Relaxed structures from a DFT study of an interstitial O2 molecule in amorphous In-Ga-Zn oxide (In:Ga:Zn = 4:2:3)

They can include metastable forms and reference structures, such as a clean host or a free molecule. Learned potentials proposed many of the starting structures, and made any amorphous part.

A periodic cell (Ga16In32O98Zn24, charge -2), relaxed in r2SCAN:
170
Lattice="13.0345 0 0 0 13.0345 0 0 0 13.0345" pbc="T T T"
Zn 8.787 0.092 0.039
In 11.711 2.616 0.023
In 12.542 6.356 0.138
O 10.729 7.642 0.306
In 8.269 4.182 0.408
O 0.136 1.13 0.582
O 12.881 4.327 0.553
O 5.699 0.44 0.772
O 7.531 8.475 0.865
O 8.076 11.541 0.949
O 6.294 3.513 0.997
In 3.343 5.855 1.047
Zn 8.996 7.146 1.071
Zn 1.597 8.676 1.321
In 11.905 12.522 1.429
O 8.328 1.455 1.459
Zn 11.435 9.036 1.544
O 4.784 10.078 1.524
O 3.022 0.712 1.66
Ga 6.547 1.784 1.655
O 12.517 10.592 1.677
In 6.097 11.652 1.738
O 5.367 6.498 1.753
O 12.937 7.659 1.783
Ga 1.31 1.1 1.997
O 11.219 2.766 2.093
O 8.722 5.444 2.102
O 3.497 4.261 2.35
O 2.08 10.198 2.331
O 2.521 7.248 2.404
Zn 5.385 4.328 2.547
Zn 6.812 8.751 2.706
O 9.969 9.338 2.742
Zn 9.079 11.068 2.691
Zn 12.704 3.706 2.793
O 5.318 7.424 2.896
In 9.727 1.656 2.987
O 10.362 12.633 3.011
O 0.384 12.818 3.014
O 1.155 2.466 3.197
Ga 0.706 10.955 3.247
Zn 4.104 0.806 3.307
O 5.678 1.979 3.261
Zn 3.689 10.491 3.301
O 7.23 10.595 3.297
O 4.916 12.067 3.517
Ga 7.911 5.705 3.721
In 0.377 6.992 3.696
Ga 3.605 7.606 3.879
O 7.87 7.569 3.933
O 0.6 4.964 3.994
O 6.342 4.807 4.127
O 8.455 2.858 4.215
In 2.567 3.971 4.169
O 12.702 10.024 4.528
O 4.45 9.11 4.598
In 10.773 9.178 4.637
Zn 1.003 1.193 4.782
O 11.559 7.242 4.772
O 2.14 11.107 4.776
Zn 6.156 11.147 4.789
O 3 0.94 4.888
O 10.791 1.753 4.858
O 3.486 6.029 4.889
O 1.703 7.884 4.954
In 6.473 2.618 5.075
In 11.125 12.749 5.222
O 8.806 5.392 5.317
O 9.943 10.989 5.285
Ga 9.861 3.31 5.354
O 4.234 3.39 5.426
O 11.252 4.544 5.45
Ga 7.677 8.044 5.686
Zn 3.345 12.23 5.711
O 1.438 2.983 5.842
Ga 10.4 6.239 5.841
O 13.022 0.062 5.933
In 5.175 5.351 5.922
In 1.277 9.65 5.943
O 7.165 9.799 6.104
O 6.972 0.899 6.257
In 0.061 4.394 6.321
O 9.474 8.036 6.32
O 5.027 11.441 6.386
O 6.2 7.234 6.471
Zn 2.539 6.851 6.555
In 5.074 9.206 6.69
In 3.15 2.091 6.788
O 6.494 3.87 6.796
In 8.784 10.946 6.975
O 9.287 3.231 7.122
O 2.983 8.771 7.102
Zn 8.095 5.032 7.195
O 10.214 12.938 7.222
O 1.104 5.824 7.406
O 2.844 0.026 7.488
O 0.401 10.487 7.638
In 8.552 1.243 7.657
O 3.958 5.759 7.661
O 9.991 5.848 7.677
In 0.915 12.476 7.709
In 5.684 12.921 7.734
O 4.828 1.865 8.104
O 12.263 4.023 8.337
Ga 9.944 7.94 8.269
O 11.789 7.877 8.336
O 7.752 12.233 8.312
Ga 10.421 4 8.47
O 9.375 9.767 8.536
Ga 6.072 3.32 8.591
O 2.223 2.825 8.666
Zn 2.604 4.747 8.664
Ga 11.12 0.358 8.83
O 5.154 9.354 8.828
O 7.043 5.17 8.854
O 12.911 0.704 8.987
Zn 12.825 9.375 9.073
O 10.158 1.87 9.175
O 7.287 2.037 9.188
In 12.978 6.326 9.22
In 3.028 8.975 9.175
Zn 0.345 2.652 9.272
In 5.201 6.161 9.362
O 1.184 8.064 9.702
O 5.134 12.415 9.68
Zn 3.667 2.037 9.828
O 4.763 4.056 9.786
O 2.342 10.789 9.947
O 9.406 7.472 9.989
O 10.688 12.042 9.956
O 9.645 4.316 10.057
In 8.745 11.261 10.058
O 1.479 5.148 10.216
O 3.717 7.292 10.154
Ga 6.028 9.102 10.419
In 8.247 5.794 10.508
Ga 3.511 12.084 10.465
O 6.576 7.293 10.561
Zn 6.416 0.495 10.665
In 8.795 2.444 10.739
O 2.589 0.651 10.892
O 12.28 9.755 10.919
O 7.24 10.305 11.048
O 8.221 0.306 11.211
O 12.107 6.609 11.164
Zn 2.147 7.001 11.15
O 5.086 1.707 11.309
O 0.062 2.542 11.267
In 10.781 8.295 11.294
Zn 0.706 0.675 11.52
O 7.321 3.816 11.52
Zn 1.101 10.332 11.539
Ga 11.385 11.436 11.577
O 9.872 10.209 11.84
In 5.226 3.733 11.939
O 0.12 11.962 11.913
In 1.432 4.036 12.019
O 5.089 8.935 12.025
O 3.889 11.756 12.266
O 3.179 3.094 12.527
O 4.716 5.689 12.464
O 9.761 2.951 12.569
O 8.106 6.142 12.596
O 2.262 9.184 12.596
In 3.81 0.895 12.797
O 1.689 6.128 12.802
In 6.161 7.213 12.766
Zn 8.139 9.986 12.801
O 10.707 12.821 12.819
Ga 3.918 10.027 12.941

A periodic cell (Ga16In32O98Zn24, charge -2), relaxed in HSE06:
170
Lattice="13.0345 0 0 0 13.0345 0 0 0 13.0345" pbc="T T T"
Zn 8.775 0.067 0.035
In 11.712 2.705 0.068
In 12.576 6.394 0.111
O 10.747 7.649 0.289
In 8.258 4.192 0.389
O 12.879 4.381 0.394
O 0.038 1.157 0.628
O 5.66 0.447 0.823
O 7.537 8.454 0.844
O 8.042 11.516 0.936
O 6.31 3.504 1.003
Zn 9.008 7.128 1.029
In 3.352 5.84 1.058
Zn 1.623 8.66 1.334
In 11.894 12.495 1.433
O 8.318 1.405 1.483
O 4.779 10.092 1.515
O 2.969 0.782 1.643
Zn 11.441 9.018 1.567
Ga 6.551 1.781 1.666
O 12.514 10.582 1.692
In 6.085 11.65 1.739
O 5.353 6.523 1.75
O 12.945 7.638 1.796
Ga 1.254 1.133 2.006
O 11.163 2.898 2.132
O 8.697 5.444 2.08
O 3.488 4.267 2.376
O 2.533 7.231 2.42
O 2.074 10.177 2.359
Zn 5.377 4.276 2.568
Zn 6.841 8.741 2.692
Zn 9.067 11.072 2.672
O 9.982 9.358 2.767
O 5.321 7.43 2.863
In 9.725 1.671 2.97
O 10.352 12.651 3.017
O 0.382 12.806 2.997
Zn 12.567 3.646 3.121
O 1.104 2.468 3.24
Ga 0.7 10.949 3.248
Zn 4.092 0.811 3.275
O 5.672 2.005 3.266
Zn 3.688 10.492 3.299
O 7.221 10.596 3.291
O 4.908 12.074 3.51
Ga 7.91 5.701 3.711
In 0.381 6.992 3.709
Ga 3.631 7.598 3.875
O 7.866 7.555 3.943
O 6.348 4.805 4.131
O 0.613 4.978 4.071
O 8.449 2.809 4.235
In 2.557 3.977 4.188
O 12.724 9.991 4.527
O 4.445 9.111 4.603
In 10.795 9.189 4.644
Zn 1.028 1.17 4.799
O 10.823 1.784 4.816
O 11.55 7.243 4.76
O 2.136 11.119 4.789
Zn 6.138 11.138 4.779
O 3.016 0.954 4.883
O 3.507 6.039 4.898
O 1.692 7.869 4.975
In 6.475 2.611 5.083
In 11.095 12.784 5.22
Ga 9.856 3.315 5.347
O 8.839 5.349 5.284
O 9.981 10.988 5.323
O 4.222 3.401 5.436
O 11.288 4.519 5.414
Ga 7.677 8.043 5.689
Zn 3.353 12.243 5.709
Ga 10.413 6.219 5.821
O 12.994 0.052 5.909
O 1.44 2.988 5.863
In 5.179 5.347 5.923
In 1.302 9.646 5.932
O 7.169 9.797 6.098
O 6.966 0.909 6.274
O 9.468 8.011 6.322
In 0.065 4.383 6.374
O 5.034 11.446 6.391
O 6.199 7.236 6.462
Zn 2.545 6.845 6.557
In 5.078 9.202 6.686
In 3.152 2.096 6.792
O 6.495 3.869 6.791
In 8.776 10.938 6.966
O 9.301 3.215 7.115
O 2.999 8.767 7.101
Zn 8.118 5.009 7.188
O 10.198 12.976 7.211
O 1.099 5.826 7.432
O 2.805 0.046 7.464
O 10.02 5.818 7.649
O 0.448 10.488 7.628
In 8.541 1.247 7.666
O 3.969 5.746 7.661
In 0.89 12.482 7.668
In 5.694 12.919 7.732
O 4.827 1.859 8.098
O 12.258 3.961 8.323
Ga 9.961 7.934 8.25
O 11.802 7.885 8.332
O 7.761 12.221 8.301
Ga 10.427 3.973 8.475
O 9.383 9.763 8.51
Ga 6.071 3.315 8.582
O 2.233 2.826 8.674
Zn 2.601 4.748 8.666
Ga 11.098 0.362 8.829
O 7.053 5.178 8.839
O 5.164 9.359 8.815
O 12.889 0.681 8.954
Zn 12.834 9.392 9.061
O 10.141 1.87 9.184
O 7.287 2.043 9.184
In 13.019 6.384 9.236
In 3.046 8.988 9.161
Zn 0.35 2.618 9.276
In 5.211 6.152 9.348
O 1.211 8.098 9.709
O 5.127 12.442 9.668
Zn 3.667 2.025 9.833
O 4.785 4.061 9.782
O 9.635 4.31 10.05
O 9.423 7.458 9.963
O 2.381 10.777 9.974
In 8.75 11.223 10.032
O 10.664 12.048 9.955
O 3.744 7.305 10.124
O 1.488 5.182 10.217
Ga 6.022 9.085 10.409
In 8.252 5.796 10.485
Ga 3.525 12.089 10.483
O 6.574 7.283 10.553
Zn 6.413 0.512 10.659
In 8.794 2.445 10.75
O 2.592 0.643 10.916
O 12.273 9.767 10.906
O 7.234 10.299 11.012
O 12.129 6.657 11.149
O 8.213 0.339 11.221
Zn 2.197 7.021 11.156
O 5.08 1.713 11.327
O 0.081 2.525 11.265
In 10.781 8.297 11.276
Zn 0.69 0.675 11.531
O 7.317 3.805 11.521
Zn 1.103 10.34 11.534
Ga 11.374 11.422 11.567
O 9.852 10.178 11.792
In 5.226 3.736 11.93
O 0.106 11.965 11.919
In 1.432 4.051 11.988
O 5.1 8.93 12.024
O 3.919 11.766 12.274
O 3.177 3.12 12.505
O 4.731 5.678 12.481
O 9.756 2.947 12.591
O 8.105 6.133 12.564
O 2.269 9.205 12.611
In 3.802 0.909 12.803
O 1.727 6.161 12.807
In 6.16 7.203 12.757
Zn 8.121 9.978 12.771
O 10.675 12.708 12.848
Ga 3.929 10.031 12.931
